Relaxed structures: In0.625Ga0.375As0.8125P0.1875/In0.125Al0.875As on InP(001)

Each layer is strained to the substrate's lattice, and an alloy is one quasirandom cell.

A superlattice of the two layers (Al20As43Ga9In19P5), relaxed in r2SCAN:
96
Lattice="8.3226 0 0 0 8.3226 0 0 0 34.2885" pbc="T T T"
In 0.014 4.222 0.76
Ga 4.147 4.241 0.792
In 4.185 8.236 0.829
In 8.296 8.243 0.804
As 6.147 4.267 2.217
As 2.175 4.293 2.25
P 6.251 8.195 2.329
As 2.068 8.189 2.361
In 2.121 2.112 3.701
In 6.202 2.062 3.661
Ga 6.255 6.242 3.709
Ga 2.06 6.204 3.784
P 8.305 6.143 5.035
As 4.173 6.243 5.135
As 8.312 2.18 5.17
As 4.172 2.071 5.298
Ga 8.31 4.236 6.489
In 8.319 8.253 6.524
Ga 4.17 4.202 6.562
Ga 4.163 8.276 6.579
As 2.06 4.194 7.881
As 6.259 4.193 7.887
As 2.172 8.304 7.996
As 6.148 8.305 8.001
In 2.111 2.12 9.507
In 6.209 2.126 9.499
In 2.069 6.215 9.544
In 6.249 6.209 9.537
As 8.314 2.061 11.039
P 8.315 6.249 10.996
As 4.165 6.149 11.099
As 4.168 2.184 11.161
In 8.315 4.22 12.511
Ga 4.166 4.211 12.569
In 8.278 8.246 12.561
In 4.203 8.286 12.61
As 2.167 4.257 13.988
As 6.152 4.258 14.008
As 2.062 8.221 14.109
P 6.256 8.206 14.123
In 2.11 2.115 15.496
In 6.212 2.064 15.465
Ga 2.066 6.2 15.491
Ga 6.25 6.242 15.484
P 0.009 6.127 16.764
As 4.145 6.242 16.888
As 8.313 2.191 16.989
As 4.17 2.075 17.1
Al 4.152 4.217 18.331
Al 0.01 4.269 18.275
In 0.026 8.219 18.26
Al 4.139 8.265 18.338
As 6.255 4.306 19.63
As 2.069 4.202 19.705
As 6.164 8.194 19.703
As 2.16 8.298 19.798
Al 2.084 2.104 21.088
In 6.246 2.104 21.071
Al 2.093 6.23 21.144
Al 6.232 6.232 21.148
As 0.097 2.084 22.546
As 4.07 2.092 22.545
As 0.003 6.243 22.5
As 4.161 6.233 22.518
Al 0.016 4.171 23.878
Al 4.15 4.167 23.875
Al 0.016 8.316 23.878
Al 4.148 8.319 23.876
As 6.244 0.005 25.232
As 2.093 4.169 25.236
As 6.234 4.157 25.214
As 2.082 8.318 25.254
Al 2.095 2.093 26.593
Al 6.232 2.092 26.592
Al 2.094 6.233 26.59
Al 6.23 6.231 26.588
As 0.004 2.166 27.915
As 0.012 6.156 27.903
As 4.161 2.078 27.979
As 4.15 6.243 27.967
Al 0.023 4.165 29.345
Al 4.145 4.166 29.336
Al 4.147 8.316 29.345
In 0.025 8.318 29.396
As 6.239 4.237 30.647
As 2.091 4.143 30.753
As 6.121 8.244 30.778
As 2.214 0.017 30.867
Al 2.116 6.215 32.138
Al 6.208 6.201 32.119
Al 2.126 2.107 32.214
In 6.197 2.119 32.204
As 8.315 6.246 33.396
As 4.169 6.137 33.523
As 0.096 2.061 33.59
As 4.065 2.176 33.741
